Relaxed structures from a DFT study of the aqueous equilibrium [Cu(H2O)6]²⁺ + C3H3NS ⇌ [Cu(C3H3NS)(H2O)5]²⁺ + H2O; ligand, in any protonation state: thiazole

They can include metastable forms and fragments. Learned potentials proposed many of the starting structures.

A dissolved species (3 C, 1 Cu, 13 H, 1 N, 5 O and 1 S atoms, charge +2, doublet), relaxed in B3LYP-D4 in a continuum of water:
24
pbc="F F F"
Cu -0.496 0.223 0.325
C 3.055 -0.946 -1.58
C 2.264 -0.452 -0.583
N 0.921 -0.431 -0.898
C 0.677 -0.897 -2.107
S 2.085 -1.388 -2.93
H 4.137 -1.07 -1.588
H 2.593 -0.095 0.39
H -0.32 -0.958 -2.542
O -0.165 2.173 -0.301
O 0.937 0.619 2.117
O -0.849 -1.707 0.991
O -1.952 0.935 1.541
O -2.192 -0.023 -1.25
H -0.939 2.743 -0.159
H 0.05 2.257 -1.245
H 0.895 1.534 2.438
H 0.745 0.074 2.897
H -1.292 -1.731 1.856
H -0.044 -2.24 1.099
H -2.811 0.499 1.414
H -1.741 0.836 2.485
H -2.737 0.773 -1.349
H -2.821 -0.727 -1.025

A dissolved species (3 C, 1 Cu, 11 H, 1 N, 4 O and 1 S atoms, charge +2, doublet), relaxed in B3LYP-D4 in a continuum of water:
21
pbc="F F F"
Cu -0.058 0.27 0.756
C -0.115 -2.722 -2.165
C -0.269 -2.157 -0.932
N 0.068 -0.82 -0.889
C 0.472 -0.358 -2.056
S 0.462 -1.544 -3.278
H -0.307 -3.75 -2.468
H -0.618 -2.657 -0.029
H 0.779 0.673 -2.227
O 0.533 2.223 -0.143
O -2.069 0.381 0.542
O -0.241 1.058 2.606
O 1.796 -0.333 1.313
H 2.443 -0.396 0.59
H -2.379 0.383 -0.38
H -0.28 2.03 2.602
H 1.263 2.674 0.311
H 2.204 0.234 1.989
H -0.179 2.882 -0.189
H -1.036 0.768 3.087
H -2.471 1.161 0.96

A dissolved species (3 C, 1 Cu, 9 H, 1 N, 3 O and 1 S atoms, charge +2, doublet), relaxed in B3LYP-D4 in a continuum of water:
18
pbc="F F F"
Cu 0.449 -0.925 0.068
C -1.135 2.929 -0.175
C -0.186 1.951 -0.25
N -0.662 0.696 0.069
C -1.944 0.699 0.383
S -2.641 2.248 0.304
H -1.028 3.994 -0.376
H 0.86 2.081 -0.526
H -2.506 -0.193 0.663
O 1.429 -0.33 1.696
O -0.671 -1.708 -1.385
O 1.55 -2.571 0.053
H 2.394 -0.467 1.699
H 1.285 0.589 1.979
H -1.067 -1.068 -2.002
H -0.272 -2.405 -1.934
H 2.386 -2.565 0.551
H 1.757 -2.955 -0.817

A dissolved species (3 C, 1 Cu, 13 H, 1 N, 5 O and 1 S atoms, charge +2, doublet), relaxed in B3LYP-D4 in a continuum of water:
24
pbc="F F F"
Cu 0.202 -0.598 -0.023
C -1.597 3.149 -0.596
C -1.187 1.886 -0.914
N -0.528 1.24 0.112
C -0.429 1.983 1.196
S -1.14 3.52 1.021
H -2.133 3.864 -1.217
H -1.333 1.375 -1.863
H 0.057 1.65 2.113
O -0.508 -0.951 -2.208
O 1.016 -0.6 2.164
O 0.915 -2.49 -0.134
O 1.99 0.146 -0.761
O -1.605 -1.389 0.62
H 0.225 -1.031 -2.839
H -1.014 -1.771 -2.313
H 1.985 -0.6 2.21
H 0.745 -1.38 2.673
H 1.665 -2.651 0.464
H 1.228 -2.73 -1.023
H 2.74 -0.458 -0.627
H 2.259 0.988 -0.358
H -1.509 -2.284 0.987
H -2.044 -0.869 1.314

A dissolved species with 12 outer waters (3 C, 1 Cu, 37 H, 1 N, 17 O and 1 S atoms, charge +2, doublet), relaxed in B3LYP-D4 in a continuum of water:
60
pbc="F F F"
Cu 0.557 0.597 -0.044
C 4.396 0.75 -1.764
C 3.389 1.077 -0.901
N 2.223 0.375 -1.113
C 2.32 -0.473 -2.114
S 3.853 -0.463 -2.857
H 5.406 1.152 -1.81
H 3.442 1.811 -0.101
H 1.51 -1.123 -2.444
O 0.673 2.661 -0.34
O 1.864 0.771 2.007
O 0.565 -1.442 0.286
O -1.134 0.806 1.017
O -0.731 0.559 -2.065
H -0.203 3.073 -0.135
H 0.814 2.8 -1.315
H 2.118 1.72 2.074
H 1.201 0.604 2.706
H -0.048 -1.737 1.005
H 1.483 -1.668 0.612
H -1.801 0.117 0.718
H -0.952 0.613 1.972
H -1.604 1.017 -1.973
H -0.938 -0.394 -2.185
O -1.243 -2.239 2.194
H -2.02 -1.986 1.648
H -1.343 -3.182 2.394
O 3.018 -3.38 3.492
H 2.409 -4.125 3.367
H 2.697 -2.938 4.294
O -3.06 1.98 -1.831
H -2.794 2.57 -1.094
H -3.776 1.419 -1.464
O -0.398 0.007 3.493
H -0.85 0.268 4.308
H -0.706 -0.903 3.277
O 2.452 3.449 1.648
H 2.028 4.104 2.224
H 1.839 3.34 0.887
O -1.882 3.327 0.327
H -1.805 2.475 0.815
H -2.18 3.99 0.967
O -1.178 -2.119 -1.766
H -1.193 -2.956 -2.287
H -0.406 -2.158 -1.166
O -2.804 -1.105 0.227
H -2.364 -1.517 -0.554
H -3.644 -0.711 -0.101
O -5.02 0.231 -0.765
H -5.573 -0.224 -1.42
H -5.646 0.598 -0.12
O 0.886 2.551 -3.029
H 0.374 3.189 -3.549
H 0.298 1.766 -2.927
O 3.014 -1.654 1.305
H 3.022 -2.252 2.086
H 2.835 -0.758 1.665
O -1.33 -4.413 -3.284
H -0.501 -4.646 -3.73
H -1.556 -5.201 -2.766

A dissolved species with 12 outer waters (3 C, 1 Cu, 35 H, 1 N, 16 O and 1 S atoms, charge +2, doublet), relaxed in B3LYP-D4 in a continuum of water:
57
pbc="F F F"
Cu -0.635 0.428 1.658
C -2.111 -3.447 2.275
C -1.888 -2.116 2.484
N -1.096 -1.522 1.523
C -0.717 -2.37 0.592
S -1.309 -3.949 0.839
H -2.695 -4.14 2.879
H -2.272 -1.522 3.313
H -0.089 -2.109 -0.256
O 0.322 1.14 -0.279
O -2.518 0.853 1.104
O -0.542 2.266 2.524
O 1.142 -0.042 2.454
H 1.688 -0.582 1.809
H -2.703 0.494 0.191
H 0.396 2.56 2.638
H 1.14 1.675 -0.143
H 1.662 0.776 2.64
H -0.296 1.7 -0.813
H -1.002 2.929 1.956
H -2.616 1.831 1.017
O 4.501 0.416 -0.003
H 5.197 0.497 0.666
H 3.917 -0.317 0.314
O -1.306 -1.499 -2.804
H -1.503 -2.462 -2.769
H -0.394 -1.394 -2.449
O 2.963 -4.007 1.499
H 3.349 -4.59 0.826
H 2.132 -4.443 1.749
O -2.939 0.111 -1.431
H -2.358 -0.543 -1.916
H -3.848 -0.068 -1.717
O 2.125 2.492 2.713
H 2.728 2.944 3.321
H 2.466 2.633 1.793
O 2.719 2.441 0.104
H 3.433 1.753 0.013
H 2.979 3.185 -0.46
O 1.204 -0.964 -1.68
H 1.828 -0.682 -2.366
H 0.887 -0.128 -1.241
O 2.592 -1.413 0.696
H 2.722 -2.361 0.942
H 2.126 -1.405 -0.171
O -1.021 3.519 -4.162
H -1.812 3.741 -4.679
H -0.533 2.893 -4.721
O -1.568 2.508 -1.665
H -1.401 2.846 -2.576
H -2.166 1.731 -1.747
O -2.153 3.547 0.751
H -1.963 3.38 -0.207
H -2.775 4.287 0.796
O -1.974 -4.202 -2.868
H -2.734 -4.462 -2.324
H -1.278 -4.836 -2.634
